Relaxed structures from a DFT study of one H2S molecule on free-standing monolayer h-BN with a four-atom hole (one N and its three neighbours) whose 6 rim atoms are replaced by O

They can include metastable forms, forms that only their symmetry keeps from distorting, and reference structures, such as a clean host or a free molecule. Many lattices were held, and may come from another functional. Learned potentials proposed many of the starting structures, and made any amorphous part.

A sheet (33 B, 2 H, 29 N, 6 O and 1 S atoms), relaxed in r2SCAN+rVV10:
71
Lattice="14.9898 0 0 -7.4949 12.9816 0 0 0 14" pbc="T T F"
O -1.204 2.26 5.636
O 1.203 2.26 5.633
N 4.991 0 5.747
N 7.495 0.009 5.745
B 3.714 0.679 5.748
B 6.24 0.727 5.741
B 8.749 0.727 5.744
N 3.684 2.134 5.722
N 11.305 2.134 5.728
N 6.231 2.168 5.737
N 8.758 2.168 5.74
B -0.001 2.928 5.662
B 2.437 2.886 5.689
B 4.959 2.87 5.731
B 7.495 2.889 5.74
B 10.03 2.87 5.735
B 12.552 2.886 5.694
N -2.491 4.332 5.715
N 2.49 4.332 5.711
N 4.987 4.322 5.734
N 7.495 4.334 5.742
N 10.002 4.322 5.737
N -0.001 4.362 5.705
B -1.251 5.068 5.721
B 1.25 5.068 5.719
B 3.743 5.051 5.732
B 6.243 5.056 5.744
B 8.746 5.056 5.746
B 11.246 5.051 5.736
N -1.251 6.504 5.743
N 1.25 6.504 5.741
N 3.749 6.496 5.748
B 0 7.221 5.748
N 9.998 0 5.752
B 11.276 0.679 5.755
N -3.75 6.496 5.752
N 6.251 6.511 5.754
N 8.738 6.511 5.755
B -2.5 7.217 5.753
B 2.499 7.217 5.75
B 4.998 7.224 5.757
B 9.991 7.224 5.759
B 7.495 7.262 5.76
N -4.994 8.668 5.767
N -2.493 8.655 5.761
N 0 8.66 5.759
N 2.492 8.655 5.761
N 4.994 8.668 5.767
N 7.495 8.733 5.767
B -3.736 9.372 5.764
B -1.246 9.38 5.76
B 1.246 9.38 5.76
B 3.736 9.372 5.765
B 6.22 9.438 5.772
B 8.769 9.438 5.77
O -6.144 10.821 5.768
N -3.722 10.809 5.762
N -1.242 10.822 5.759
N 1.241 10.822 5.76
N 3.721 10.809 5.765
O 6.144 10.821 5.775
B -4.965 11.523 5.77
B -2.485 11.54 5.757
B 0 11.547 5.754
B 2.484 11.54 5.76
B 4.964 11.523 5.777
O -4.943 12.902 5.782
O 4.942 12.902 5.792
H 0.952 0.399 7.413
H 14.037 0.394 7.427
S 0.006 0.404 8.367

A sheet (33 B, 2 H, 29 N, 6 O and 1 S atoms), relaxed in r2SCAN+rVV10:
71
Lattice="14.9898 0 0 -7.4949 12.9816 0 0 0 14" pbc="T T F"
O -1.222 2.275 5.631
O 1.185 2.275 5.631
N 3.666 2.148 5.736
N 11.287 2.148 5.734
B -0.018 2.943 5.664
B 2.419 2.901 5.698
B 4.941 2.885 5.749
B 10.012 2.885 5.747
B 12.534 2.901 5.697
N -2.509 4.347 5.726
N 2.472 4.347 5.728
N -0.019 4.377 5.719
B -1.269 5.083 5.738
B 1.232 5.083 5.739
N 4.973 0.015 5.772
N 7.477 0.023 5.773
N 9.98 0.015 5.77
B 3.695 0.694 5.765
B 6.222 0.741 5.766
B 8.731 0.741 5.765
B 11.258 0.694 5.765
N 6.213 2.182 5.758
N 8.74 2.182 5.757
B 7.476 2.903 5.758
N 4.969 4.336 5.752
N 7.476 4.348 5.76
N 9.984 4.336 5.75
B 3.725 5.065 5.752
B 6.225 5.071 5.761
B 8.728 5.071 5.761
B 11.228 5.065 5.751
N -1.269 6.518 5.769
N 1.232 6.518 5.769
N 3.731 6.51 5.771
N 6.233 6.525 5.771
N 8.72 6.525 5.771
N 11.222 6.51 5.771
B -2.518 7.231 5.778
B -0.018 7.236 5.779
B 2.481 7.231 5.777
B 4.98 7.238 5.777
B 9.973 7.238 5.778
B 7.477 7.276 5.776
N -5.013 8.683 5.787
N -2.511 8.67 5.79
N -0.018 8.675 5.792
N 2.474 8.67 5.788
N 4.976 8.683 5.785
N 7.477 8.748 5.782
B -3.754 9.387 5.788
B -1.264 9.394 5.793
B 1.228 9.394 5.791
B 3.718 9.387 5.787
B 6.203 9.452 5.785
B 8.751 9.452 5.785
O -6.163 10.836 5.781
N -3.74 10.824 5.786
N -1.26 10.836 5.791
N 1.224 10.836 5.789
N 3.703 10.824 5.785
O 6.126 10.835 5.784
B -4.983 11.538 5.787
B 4.947 11.538 5.789
B -2.503 11.554 5.784
B -0.018 11.561 5.785
B 2.467 11.554 5.783
O -4.962 12.916 5.795
O 4.925 12.917 5.798
H 0.907 0.406 7.383
H 13.993 0.428 7.463
S -0.005 0.438 8.369

A sheet (33 B, 2 H, 29 N, 6 O and 1 S atoms), relaxed in r2SCAN+rVV10:
71
Lattice="14.9898 0 0 -7.4949 12.9816 0 0 0 14" pbc="T T F"
H -6.757 12.734 5.454
S 14.591 0.234 5.979
H 0.021 0.033 7.237
N 5 0.004 8.416
N 7.505 0.012 8.423
B 3.721 0.682 8.423
B 6.25 0.73 8.427
B 8.76 0.73 8.447
N 3.694 2.137 8.446
N 6.24 2.171 8.441
B 4.969 2.873 8.442
N 2.5 4.335 8.433
N 4.997 4.325 8.439
N 0.009 4.365 8.438
B -1.241 5.071 8.434
B 1.26 5.071 8.418
B 3.753 5.054 8.424
B 6.253 5.06 8.445
N -3.74 6.499 8.431
N -1.241 6.507 8.404
N 1.26 6.507 8.392
N 3.759 6.499 8.409
N 6.261 6.514 8.442
N 8.748 6.515 8.448
B -2.49 7.22 8.41
B 0.01 7.224 8.389
B 2.509 7.221 8.395
B 5.008 7.227 8.426
B 10.001 7.227 8.435
B 7.504 7.265 8.447
N -4.985 8.672 8.423
N -2.483 8.659 8.398
N 0.01 8.664 8.38
N 2.502 8.659 8.391
N 5.004 8.672 8.433
B -3.726 9.376 8.409
B -1.236 9.383 8.389
B 1.256 9.384 8.387
B 3.746 9.377 8.417
B 8.778 9.441 8.429
O -6.135 10.826 8.411
N -3.711 10.812 8.407
N -1.232 10.825 8.394
N 1.252 10.825 8.398
N 3.732 10.813 8.433
B -4.953 11.529 8.409
B -2.475 11.543 8.405
B 2.496 11.543 8.426
B 0.01 11.551 8.404
O -4.935 12.905 8.403
N 10.008 0.004 8.455
B 11.288 0.681 8.493
N 11.315 2.137 8.499
N 8.768 2.171 8.462
O -1.193 2.264 8.546
O 1.212 2.263 8.526
B 0.009 2.931 8.499
B 2.445 2.889 8.467
B 7.505 2.892 8.453
B 10.04 2.873 8.476
B 12.562 2.889 8.504
N -2.481 4.335 8.464
N 7.504 4.337 8.455
N 10.012 4.325 8.467
B 8.756 5.059 8.457
B 11.256 5.054 8.454
N 7.504 8.737 8.451
B 6.229 9.442 8.467
O 6.153 10.823 8.521
B 4.974 11.529 8.487
O 4.952 12.905 8.522
